Relaxed surfaces of HfV2O6 (P42/mnm)

Miller indices refer to the conventional cell with roughly a = 4.7 Å, c = 8.9 Å. A slab's termination, or an adsorbate's site, needn't be the most stable one. Unless it was free, the lattice is the bulk crystal's, which may come from another functional.

A (101) slab with H2O added as an adsorbate (2 H, 8 Hf, 49 O and 16 V atoms, net moment 16 μB), relaxed in r2SCAN+U with the first 24 atoms held:
75
Lattice="9.1749 0 0 0 10.2416 0 0 0 22.2491" pbc="T T F"
O 1.741 1.834 6.145
O 6.329 1.834 6.145
O 0.544 6.957 6.143
O 5.131 6.955 6.145
O 3.574 4.098 6.324
O 8.158 4.101 6.323
O 3.302 9.22 6.326
O 7.889 9.22 6.326
V 2.362 0.351 6.806
V 6.95 0.351 6.807
V 4.511 5.472 6.806
V 9.099 5.472 6.803
Hf 2.333 3.11 7.625
Hf 6.921 3.109 7.626
Hf 4.54 8.23 7.627
Hf 9.128 8.229 7.626
O 1.307 4.872 7.813
O 5.894 4.871 7.815
O 0.979 9.992 7.815
O 5.567 9.992 7.816
O 3.334 1.312 8.027
O 7.923 1.313 8.027
O 3.538 6.433 8.027
O 8.126 6.431 8.026
O 0.886 2.394 9.037
O 5.468 2.418 9.036
O 1.409 7.532 9.043
O 5.98 7.529 9.06
V 0.06 0.68 9.312
V 4.672 0.713 9.314
O 3.304 4.067 9.266
O 7.908 4.062 9.255
V 2.215 5.825 9.316
V 6.804 5.826 9.314
O 3.569 9.191 9.258
O 8.141 9.172 9.269
V 4.512 3.397 10.435
V 9.101 3.363 10.417
V 2.391 8.493 10.428
O 5.872 0.031 10.47
O 1.019 5.134 10.483
O 5.615 5.112 10.469
V 6.917 8.486 10.474
O 1.267 10.238 10.494
O 3.7 1.674 10.705
O 8.299 1.665 10.708
O 3.196 6.79 10.693
O 7.749 6.782 10.728
O 1.261 2.77 11.72
O 5.83 2.759 11.717
O 1.06 7.865 11.723
O 5.614 7.952 11.776
O 8.198 4.311 11.912
O 3.623 4.355 11.945
O 3.289 9.444 11.921
O 7.895 9.456 11.916
Hf 2.264 0.969 12.075
Hf 6.839 0.962 12.114
Hf 0.041 6.075 12.111
Hf 4.667 6.148 12.109
V 2.244 3.729 12.938
V 6.81 3.728 12.921
V 0.081 8.834 12.925
V 4.554 8.888 13.127
O 1.259 5.061 13.425
O 5.913 5.124 13.4
O 5.697 10.176 13.423
O 1.066 10.171 13.463
O 2.865 2.219 13.594
O 7.423 2.252 13.603
O 4.007 7.298 13.621
O 8.638 7.367 13.6
H 2.476 9.831 14.579
O 3.442 9.778 14.737
H 3.724 0.451 14.876

A (101) slab with NH3 added as an adsorbate (3 H, 8 Hf, 1 N, 48 O and 16 V atoms, net moment 16 μB), relaxed in r2SCAN+U with the first 24 atoms held:
76
Lattice="9.1749 0 0 0 10.2416 0 0 0 22.2491" pbc="T T F"
O 1.741 1.834 6.145
O 6.329 1.834 6.145
O 0.544 6.957 6.143
O 5.131 6.955 6.145
O 3.574 4.098 6.324
O 8.158 4.101 6.323
O 3.302 9.22 6.326
O 7.889 9.22 6.326
V 2.362 0.351 6.806
V 6.95 0.351 6.807
V 4.511 5.472 6.806
V 9.099 5.472 6.803
Hf 2.333 3.11 7.625
Hf 6.921 3.109 7.626
Hf 4.54 8.23 7.627
Hf 9.128 8.229 7.626
O 1.307 4.872 7.813
O 5.894 4.871 7.815
O 0.979 9.992 7.815
O 5.567 9.992 7.816
O 3.334 1.312 8.027
O 7.923 1.313 8.027
O 3.538 6.433 8.027
O 8.126 6.431 8.026
O 5.994 7.54 9.039
O 0.863 2.41 9.062
O 5.501 2.392 9.067
O 1.336 7.561 9.095
V 0.055 0.688 9.326
V 4.657 0.71 9.305
O 3.329 3.983 9.263
O 7.857 4.058 9.292
V 2.264 5.757 9.302
V 6.798 5.817 9.305
O 3.549 9.178 9.267
O 8.147 9.205 9.289
V 9.081 3.359 10.419
V 2.332 8.49 10.393
V 6.925 8.493 10.415
O 1.256 0.009 10.51
V 4.554 3.383 10.474
O 0.948 5.04 10.531
O 5.561 5.177 10.472
O 5.834 10.212 10.466
O 3.723 1.643 10.745
O 8.241 1.639 10.694
O 7.772 6.791 10.707
O 3.108 6.792 10.777
O 5.63 7.878 11.708
O 1.175 2.708 11.757
O 5.828 2.861 11.796
O 1 7.931 11.837
O 3.539 4.327 11.884
O 3.245 9.414 11.948
O 8.119 4.348 12.02
Hf 0.103 6.093 12
O 7.815 9.491 12.013
Hf 2.295 0.973 12.098
Hf 6.727 1.096 12.059
Hf 4.575 6.083 12.091
V 2.175 3.729 12.91
V 4.662 8.849 12.914
V 0.012 8.988 12.955
V 6.989 3.836 13.252
O 5.533 0.023 13.384
O 5.684 4.95 13.394
O 1.282 5.129 13.414
O 1.052 10.211 13.481
O 7.446 2.184 13.606
O 2.82 2.27 13.6
O 4.107 7.374 13.64
O 8.548 7.312 13.665
H 8.373 6.943 14.535
N 7.695 4.508 14.848
H 8.4 4.002 15.367
H 7.119 5.086 15.444

A (101) slab with NH3 added as an adsorbate (3 H, 8 Hf, 1 N, 48 O and 16 V atoms, net moment 16 μB), relaxed in r2SCAN+U with the first 24 atoms held:
76
Lattice="9.1749 0 0 0 10.2416 0 0 0 22.2491" pbc="T T F"
O 1.741 1.834 6.145
O 6.329 1.834 6.145
O 0.544 6.957 6.143
O 5.131 6.955 6.145
O 3.574 4.098 6.324
O 8.158 4.101 6.323
O 3.302 9.22 6.326
O 7.889 9.22 6.326
V 2.362 0.351 6.806
V 6.95 0.351 6.807
V 4.511 5.472 6.806
V 9.099 5.472 6.803
Hf 2.333 3.11 7.625
Hf 6.921 3.109 7.626
Hf 4.54 8.23 7.627
Hf 9.128 8.229 7.626
O 1.307 4.872 7.813
O 5.894 4.871 7.815
O 0.979 9.992 7.815
O 5.567 9.992 7.816
O 3.334 1.312 8.027
O 7.923 1.313 8.027
O 3.538 6.433 8.027
O 8.126 6.431 8.026
O 0.87 2.416 9.046
O 5.48 2.401 9.049
O 1.398 7.513 9.038
O 5.994 7.541 9.038
V 0.071 0.709 9.317
V 4.656 0.702 9.311
O 3.324 4.05 9.257
O 7.884 4.07 9.269
V 2.225 5.795 9.31
V 6.793 5.835 9.317
O 3.552 9.182 9.256
O 8.157 9.191 9.268
V 9.065 3.376 10.435
V 2.355 8.484 10.415
V 6.953 8.515 10.433
O 1.266 0.017 10.486
V 4.552 3.36 10.47
O 1.012 5.113 10.487
O 5.59 5.16 10.471
O 5.84 10.229 10.474
O 3.712 1.66 10.729
O 8.266 1.669 10.7
O 3.156 6.783 10.71
O 7.768 6.795 10.703
O 1.224 2.744 11.721
O 1.026 7.899 11.723
O 5.632 7.873 11.715
O 5.859 2.831 11.751
O 3.574 4.327 11.889
O 3.26 9.432 11.913
O 8.181 4.331 11.959
O 7.834 9.475 11.951
Hf 2.247 0.955 12.112
Hf 6.787 1.027 12.105
Hf 0.039 6.088 12.086
Hf 4.611 6.086 12.107
V 2.214 3.722 12.905
V 4.653 8.849 12.914
V 0.041 8.854 12.939
V 6.895 3.773 13.146
O 5.54 0.004 13.406
O 5.715 5.022 13.432
O 1.282 5.084 13.436
O 1.024 10.186 13.432
O 7.416 2.164 13.644
O 2.822 2.254 13.602
O 8.6 7.339 13.598
O 4.043 7.377 13.606
N 7.927 4.581 14.892
H 7.994 5.597 14.887
H 8.869 4.223 14.994
H 7.395 4.309 15.713

A (101) slab with NH3 added as an adsorbate (3 H, 8 Hf, 1 N, 48 O and 16 V atoms, net moment 16 μB), relaxed in r2SCAN+U with the first 24 atoms held:
76
Lattice="9.1749 0 0 0 10.2416 0 0 0 22.2491" pbc="T T F"
O 1.741 1.834 6.145
O 6.329 1.834 6.145
O 0.544 6.957 6.143
O 5.131 6.955 6.145
O 3.574 4.098 6.324
O 8.158 4.101 6.323
O 3.302 9.22 6.326
O 7.889 9.22 6.326
V 2.362 0.351 6.806
V 6.95 0.351 6.807
V 4.511 5.472 6.806
V 9.099 5.472 6.803
Hf 2.333 3.11 7.625
Hf 6.921 3.109 7.626
Hf 4.54 8.23 7.627
Hf 9.128 8.229 7.626
O 1.307 4.872 7.813
O 5.894 4.871 7.815
O 0.979 9.992 7.815
O 5.567 9.992 7.816
O 3.334 1.312 8.027
O 7.923 1.313 8.027
O 3.538 6.433 8.027
O 8.126 6.431 8.026
O 0.871 2.415 9.045
O 5.48 2.402 9.05
O 1.399 7.513 9.036
O 5.994 7.541 9.037
V 0.071 0.708 9.316
V 4.656 0.703 9.311
O 3.323 4.05 9.259
O 7.885 4.07 9.268
V 2.226 5.794 9.311
V 6.791 5.834 9.316
O 3.552 9.183 9.255
O 8.158 9.191 9.267
V 9.065 3.375 10.435
V 2.356 8.485 10.414
V 6.952 8.516 10.433
O 1.268 0.017 10.484
V 4.552 3.36 10.473
O 1.014 5.114 10.488
O 5.589 5.158 10.47
O 5.84 10.227 10.472
O 3.712 1.66 10.729
O 8.266 1.668 10.699
O 3.157 6.783 10.71
O 7.767 6.796 10.702
O 1.225 2.743 11.721
O 1.025 7.901 11.717
O 5.632 7.874 11.714
O 5.857 2.831 11.753
O 3.571 4.327 11.895
O 3.26 9.431 11.914
O 7.834 9.475 11.948
O 8.182 4.33 11.956
Hf 2.246 0.954 12.112
Hf 6.787 1.028 12.103
Hf 0.034 6.093 12.081
Hf 4.612 6.085 12.106
V 2.211 3.72 12.907
V 4.653 8.848 12.915
V 0.042 8.854 12.937
V 6.902 3.772 13.15
O 5.541 0.004 13.404
O 5.727 5.027 13.426
O 1.274 5.085 13.437
O 1.026 10.187 13.431
O 7.421 2.159 13.64
O 2.822 2.255 13.602
O 8.608 7.343 13.596
O 4.045 7.374 13.607
H 8.97 4.614 14.758
N 7.962 4.547 14.895
H 7.632 5.474 15.141
H 7.788 3.919 15.672

A (101) slab (8 Hf, 48 O and 16 V atoms, net moment 16 μB), relaxed in r2SCAN+U with the first 24 atoms held:
72
Lattice="9.1749 0 0 0 10.2416 0 0 0 22.2491" pbc="T T F"
O 1.741 1.834 6.145
O 6.329 1.834 6.145
O 0.544 6.957 6.143
O 5.131 6.955 6.145
O 3.574 4.098 6.324
O 8.158 4.101 6.323
O 3.302 9.22 6.326
O 7.889 9.22 6.326
V 2.362 0.351 6.806
V 6.95 0.351 6.807
V 4.511 5.472 6.806
V 9.099 5.472 6.803
Hf 2.333 3.11 7.625
Hf 6.921 3.109 7.626
Hf 4.54 8.23 7.627
Hf 9.128 8.229 7.626
O 1.307 4.872 7.813
O 5.894 4.871 7.815
O 0.979 9.992 7.815
O 5.567 9.992 7.816
O 3.334 1.312 8.027
O 7.923 1.313 8.027
O 3.538 6.433 8.027
O 8.126 6.431 8.026
O 0.881 2.409 9.04
O 5.468 2.409 9.041
O 1.404 7.53 9.043
O 5.993 7.53 9.042
V 0.075 0.703 9.317
V 4.662 0.702 9.318
O 3.307 4.066 9.264
O 7.894 4.066 9.264
V 2.211 5.823 9.319
V 6.799 5.822 9.318
O 3.567 9.187 9.266
O 8.154 9.187 9.265
V 4.504 3.376 10.431
V 9.093 3.375 10.432
V 2.369 8.497 10.432
V 6.956 8.495 10.431
O 1.274 0.011 10.485
O 5.858 0.01 10.485
O 1.013 5.13 10.483
O 5.6 5.131 10.485
O 3.699 1.668 10.71
O 8.287 1.667 10.709
O 3.174 6.788 10.709
O 7.764 6.788 10.707
O 1.246 2.765 11.722
O 5.832 2.765 11.723
O 1.041 7.887 11.723
O 5.628 7.885 11.721
O 3.599 4.326 11.932
O 8.188 4.327 11.935
O 3.273 9.447 11.935
O 7.861 9.447 11.934
Hf 2.246 0.967 12.123
Hf 6.833 0.968 12.122
Hf 0.041 6.089 12.123
Hf 4.627 6.088 12.123
V 2.217 3.724 12.944
V 6.805 3.725 12.944
V 0.068 8.846 12.945
V 4.657 8.846 12.945
O 1.28 5.098 13.425
O 5.862 5.095 13.425
O 1.008 10.218 13.426
O 5.597 10.217 13.427
O 2.837 2.243 13.606
O 7.424 2.24 13.605
O 4.039 7.363 13.607
O 8.624 7.361 13.606
